Relaxed surfaces of Nb5TcNi2B6 (Cm)

Miller indices refer to the conventional cell with roughly a = 8.8 Å, b = 3.2 Å, c = 11.4 Å, beta = 110.3°. A slab's termination, or an adsorbate's site, needn't be the most stable one. Unless it was free, the lattice is the bulk crystal's, which may come from another functional.

A (10-1) slab (18 B, 15 Nb, 6 Ni and 3 Tc atoms), relaxed in r2SCAN with the first 14 atoms held:
42
Lattice="3.2671 0 0 0 11.6927 0 0 0 25.8698" pbc="T T F"
B 0 3.745 11.428
Nb 1.634 5.496 11.42
Ni 0 1.511 11.598
Nb 0 10.536 11.842
B 1.634 0.511 12.426
B 0 6.557 12.842
Nb 1.634 8.322 12.826
B 0 4.678 13.021
Nb 1.634 2.898 13.062
B 1.634 10.781 13.574
Tc 0 0.773 14.065
Ni 0 9.797 14.337
Nb 1.634 5.726 14.45
B 0 7.48 14.431
Ni 1.634 3.641 7.56
B 1.634 5.815 7.634
Nb 0 7.428 7.581
Nb 1.634 0.991 7.77
B 0 2.567 8.324
Nb 0 10.305 8.78
B 1.634 8.53 8.924
Nb 0 4.925 9.055
B 1.634 6.714 9.154
B 0 1.112 9.441
Tc 1.634 2.77 10.019
Ni 1.634 0.122 10.258
B 1.634 9.532 10.394
Nb 0 7.754 10.496
Nb 0 3.479 15.379
B 1.634 1.698 15.468
Ni 1.634 11.187 15.646
Nb 1.634 8.518 15.911
B 0 10.187 16.548
B 1.634 4.537 16.722
B 1.634 2.712 16.942
Nb 0 6.308 16.867
Nb 0 0.923 17.1
B 0 8.759 17.76
Tc 1.634 10.3 18.02
Nb 0 3.795 18.29
B 1.634 5.446 18.264
Ni 1.634 7.599 18.375

A (20-1) slab (18 B, 15 Nb, 6 Ni and 3 Tc atoms), relaxed in r2SCAN with the first 14 atoms held:
42
Lattice="3.2671 0 0 1.6335 10.4776 0 0 0 26.9618" pbc="T T F"
Tc 3.267 6.423 11.887
B 1.634 4.679 12.082
Nb 3.267 9.45 12.127
Nb 1.634 2.121 12.337
B 1.634 7.836 12.808
B 3.267 0.499 13.031
Ni 3.267 4.065 13.165
Ni 1.634 5.84 13.824
B 1.634 9.31 13.919
B 3.267 1.962 14.143
Nb 3.267 7.683 14.641
Nb 1.634 0.35 14.835
B 3.267 5.235 14.973
Nb 1.634 3.471 15.074
B 3.267 5.272 7.596
Tc 1.634 6.832 7.559
Nb 1.634 9.797 7.752
Nb 3.267 2.377 7.936
B 3.267 8.204 8.314
Ni 1.634 4.382 8.374
B 1.634 0.799 8.648
Ni 3.267 6.173 9.362
B 3.267 9.629 9.466
B 1.634 2.245 9.663
Nb 1.634 7.994 10.151
Nb 3.267 0.659 10.384
Nb 3.267 3.807 10.492
B 1.634 5.556 10.495
Tc 1.634 6.086 16.475
B 3.267 4.354 16.587
Nb 1.634 9.134 16.58
Nb 3.267 1.789 16.796
B 3.267 7.55 17.261
B 1.634 0.181 17.493
Ni 1.634 3.651 17.704
B 3.267 8.994 18.307
B 1.634 1.67 18.528
Ni 3.267 5.345 18.54
Nb 1.634 7.38 18.94
Nb 3.267 0.051 19.228
B 1.634 4.674 19.439
Nb 3.267 2.984 19.692

A (001) slab (12 B, 10 Nb, 4 Ni and 2 Tc atoms), relaxed in r2SCAN with the first 14 atoms held:
28
Lattice="3.2671 0 0 1.6335 4.5083 0 0 0 34.1458" pbc="T T F"
B 3.267 0.217 12.108
Nb 1.634 2.057 12.132
Tc 3.267 3.906 13.582
Ni 3.267 1.37 14.028
B 1.634 2.559 14.551
B 1.634 4.222 15.308
Ni 1.634 0.837 15.846
Nb 3.267 2.784 16.304
Nb 3.267 0.148 17.842
B 1.634 1.961 17.875
B 1.634 0.954 19.412
Nb 3.267 2.763 19.434
Nb 3.267 0.158 20.998
B 1.634 1.956 21.012
B 3.267 1.122 7.52
Nb 3.267 4.022 7.469
Nb 1.634 2.057 8.918
B 3.267 0.191 9.017
Nb 3.267 3.946 10.547
B 3.267 1.231 10.559
B 1.634 0.959 22.563
Nb 3.267 2.79 22.569
Tc 3.267 0.127 24.053
Ni 1.634 2.112 24.474
B 3.267 3.294 25.031
B 1.634 0.451 25.74
Ni 3.267 1.555 26.311
Nb 1.634 3.547 26.68

A (100) slab (18 B, 15 Nb, 6 Ni and 3 Tc atoms), relaxed in r2SCAN with the first 14 atoms held:
42
Lattice="3.2671 0 0 0 11.1126 0 0 0 26.4066" pbc="T T F"
Nb 0 1.262 11.632
Ni 1.634 10.359 11.63
Ni 0 8.468 11.746
Nb 1.634 6.357 11.776
Nb 1.634 3.391 12.857
B 0 10.271 12.926
B 0 5.154 13.067
B 0 6.941 13.492
Nb 1.634 8.698 13.732
Tc 1.634 0.527 13.863
B 0 2.192 14.133
B 0 3.989 14.553
B 0 10.124 14.747
Nb 1.634 5.748 14.776
Ni 0 8.75 7.355
Ni 1.634 6.775 7.493
Nb 1.634 10.852 7.607
Nb 0 4.745 7.682
B 1.634 8.708 8.631
Nb 0 1.956 8.684
B 1.634 3.66 8.987
B 1.634 5.39 9.308
Nb 0 7.151 9.429
Tc 0 10.147 9.522
B 1.634 0.682 9.921
B 1.634 2.474 10.372
B 1.634 8.577 10.478
Nb 0 4.245 10.615
Nb 1.634 2.765 15.838
Ni 0 0.721 15.933
Nb 0 7.906 15.992
Ni 1.634 9.963 16.075
B 1.634 0.651 17.112
Nb 0 4.902 17.092
B 1.634 6.701 17.194
B 1.634 8.478 17.698
Tc 0 2.083 18.126
B 1.634 3.731 18.167
Nb 0 10.315 18.228
B 1.634 5.539 18.595
B 1.634 0.706 18.841
Nb 0 7.154 18.837

A (113) slab (30 B, 25 Nb, 10 Ni and 5 Tc atoms), relaxed in r2SCAN with the first 20 atoms held:
70
Lattice="4.7952 0 0 -0.2101 14.8159 0 0 0 24.4035" pbc="T T F"
B 0.207 6.77 10.449
B 2.167 0.908 10.493
B 1.317 11.168 10.513
B 4.075 13.415 11.724
B 0.041 3.265 11.769
B 1.149 7.656 11.824
Nb 0.258 0.87 11.937
Nb 1.352 5.26 11.983
Nb 2.49 9.653 12.056
Ni 2.401 12.244 12.151
Ni 2.456 14.744 12.227
Nb 2.575 2.591 12.393
Tc -0.01 11.317 12.444
Nb 3.697 6.992 12.466
B 3.889 4.593 12.616
B 0.204 8.991 12.68
B 0.844 13.547 12.66
B 3.723 1.088 13.936
B 2.962 11.238 13.891
B 0.036 5.479 13.991
B 1.622 2.828 7.499
B 2.339 7.529 7.541
Nb 2.368 5.164 7.626
B 3.449 11.938 7.608
Nb 3.574 9.583 7.685
Ni 0.027 1.715 7.798
Nb -0.039 13.949 7.833
Ni 0.02 4.184 7.905
B 3.196 2.92 8.035
Nb -0.004 6.902 8.102
B 2.442 13.309 8.133
B 1.368 8.913 8.167
Nb 1.141 11.307 8.176
Tc 2.382 0.783 8.264
B 0.58 0.763 9.574
B 1.178 5.43 9.613
B 2.289 9.81 9.657
Nb 1.346 3.054 9.815
Nb 2.475 7.413 9.836
Nb 3.626 11.797 9.916
Ni 3.786 2.159 10.021
Ni 3.518 14.385 10.008
Nb 3.67 4.783 10.196
Nb 0.032 9.162 10.27
Tc 1.1 13.504 10.256
Nb 3.725 13.51 14.134
Nb 0.226 3.084 14.184
Nb 1.373 7.499 14.234
Ni 1.3 10.074 14.356
Ni 1.343 12.575 14.41
Nb 1.442 0.442 14.531
Nb 2.568 4.824 14.571
Tc 3.679 9.118 14.58
B 2.751 2.435 14.778
B 3.904 6.817 14.806
B 4.523 11.365 14.864
B 1.857 9.102 16.205
Nb 2.636 11.33 16.249
Nb 3.907 0.941 16.263
B 3.667 3.356 16.285
B 2.363 13.749 16.27
Nb 0.275 5.359 16.366
Tc 2.678 6.995 16.53
Ni 0.261 7.929 16.527
Ni 0.196 10.36 16.573
Nb 0.138 13.127 16.693
B 1.585 0.317 16.823
Nb 1.476 2.672 16.753
B 3.438 9.09 16.83
B 2.673 4.771 16.862

A (201) slab (18 B, 15 Nb, 6 Ni and 3 Tc atoms), relaxed in r2SCAN with the first 14 atoms held:
42
Lattice="3.2671 0 0 1.6335 13.3361 0 0 0 24.569" pbc="T T F"
Nb 1.634 1.73 10.923
Nb 1.634 7.347 11.296
B 1.634 13.323 11.254
B 3.267 3.403 11.432
B 1.634 11.493 11.42
Nb 3.267 9.756 11.781
Ni 3.267 5.435 11.936
Ni 1.634 3.68 12.646
Nb 3.267 12.6 12.851
B 1.634 5.764 13.192
B 1.634 10.862 13.198
Nb 3.267 1.687 13.346
B 1.634 9.024 13.372
Tc 3.267 7.36 13.646
Nb 1.634 12.167 7.347
B 3.267 10.643 7.887
B 1.634 0.418 7.98
Nb 3.267 4.648 7.957
B 3.267 8.785 8.075
Ni 1.634 2.526 8.344
Nb 1.634 7.122 8.304
Ni 3.267 0.856 8.996
Nb 1.634 9.872 9.285
B 3.267 2.903 9.613
B 3.267 6.271 9.84
B 3.267 8.102 9.757
Nb 3.267 12.247 9.837
Tc 1.634 4.581 9.979
Nb 3.267 4.528 14.525
B 1.634 2.782 14.807
Nb 3.267 10.108 14.788
B 1.634 0.927 14.868
B 1.634 6.235 15.025
Nb 1.634 12.535 15.32
Ni 1.634 8.204 15.649
Nb 3.267 1.952 16.343
Ni 3.267 6.538 16.273
B 1.634 0.263 16.531
B 3.267 8.613 16.654
B 3.267 11.752 16.74
Nb 1.634 4.395 16.765
Tc 1.634 10.276 17.048

A (20-3) slab (24 B, 20 Nb, 8 Ni and 4 Tc atoms), relaxed in r2SCAN with the first 21 atoms held:
56
Lattice="3.2671 0 0 -1.6335 14.2937 0 0 0 27.6079" pbc="T T F"
Ni 0 10.724 11.367
B 0 12.915 11.834
B 1.634 9.531 11.88
Nb 1.634 2.746 11.995
Nb 0 0.304 12.319
B 0 4.433 12.471
B 1.634 7.843 12.579
Ni 0 6.684 13.034
Nb 1.634 11.642 13.162
Tc 0 9.321 13.526
B 0 13.361 13.625
B 1.634 0.921 13.983
Nb 1.634 5.021 14.145
Nb 0 2.619 14.465
Ni 1.634 7.649 14.664
B 1.634 9.84 15.13
B 0 6.456 15.176
Nb 1.634 13.964 15.291
Nb 0 11.522 15.616
B 1.634 1.358 15.768
B 0 4.768 15.876
Nb 1.634 11.288 7.544
B 1.634 7.097 7.632
Nb 0 8.7 7.874
Ni 1.634 13.873 8.073
B 0 12.639 8.519
Nb 0 5.845 8.703
B 0 1.604 8.751
Nb 1.634 3.217 9.04
B 0 10.936 9.183
B 1.634 7.512 9.288
Ni 1.634 9.771 9.697
Nb 1.634 0.399 9.889
Tc 1.634 12.373 10.201
B 0 2.112 10.425
B 0 3.971 10.665
Nb 0 8.113 10.868
Nb 1.634 5.68 11.135
Ni 1.634 3.577 16.345
Nb 0 8.585 16.477
Tc 1.634 6.229 16.81
B 1.634 10.307 16.951
B 1.634 12.172 17.198
Nb 0 1.93 17.488
Nb 0 13.858 17.775
Ni 0 4.562 17.97
B 0 6.767 18.307
B 1.634 3.361 18.567
Nb 0 11.033 18.569
Nb 1.634 8.437 18.897
B 1.634 12.675 18.889
B 1.634 1.664 19.338
Ni 0 0.382 19.607
Nb 1.634 5.579 19.733
Tc 0 3.045 20.012
B 0 7.193 19.962

A (101) slab (24 B, 20 Nb, 8 Ni and 4 Tc atoms), relaxed in r2SCAN with the first 23 atoms held:
56
Lattice="3.2671 0 0 0 16.5185 0 0 0 25.8295" pbc="T T F"
B 0 6.161 10.858
Ni 0 8.253 10.916
B 1.634 13.824 10.989
B 0 2.785 11.415
B 1.634 12.066 11.551
B 0 1.033 11.968
Ni 1.634 6.69 11.985
B 1.634 8.843 12.073
Tc 0 10.499 12.174
Nb 0 13.475 12.734
Nb 1.634 15.932 12.693
Nb 1.634 2.42 13.13
Nb 0 4.894 13.095
Nb 0 7.908 13.572
B 1.634 9.652 13.711
B 0 0.797 13.841
Ni 1.634 11.744 13.768
B 1.634 6.277 14.268
B 0 15.557 14.404
B 1.634 4.524 14.821
Ni 0 10.181 14.838
B 0 12.334 14.925
Tc 1.634 13.99 15.027
Nb 0 14.516 7.48
Nb 1.634 12.063 7.571
Nb 0 0.804 7.765
B 1.634 2.518 8.085
Ni 1.634 4.668 8.169
B 0 10.602 8.313
B 1.634 15.853 8.66
B 0 8.625 8.887
Ni 0 3.111 9.005
B 0 5.392 9.138
B 1.634 14.085 9.118
Tc 1.634 7.104 9.292
Nb 1.634 10.018 9.828
Nb 0 12.501 9.864
Nb 1.634 1.365 10.234
Nb 0 15.468 10.317
Nb 1.634 4.402 10.676
Nb 0 2.901 15.489
Nb 1.634 0.489 15.564
Nb 0 5.849 15.948
Nb 1.634 8.366 16.015
Nb 1.634 11.376 16.546
B 0 13.18 16.598
B 1.634 4.27 16.709
Ni 0 15.303 16.716
B 0 9.708 16.911
B 1.634 2.501 17.178
B 0 7.756 17.509
Ni 1.634 13.84 17.616
B 1.634 15.958 17.688
Tc 0 1.066 17.812
Nb 1.634 6.298 18.25
Nb 0 3.804 18.324
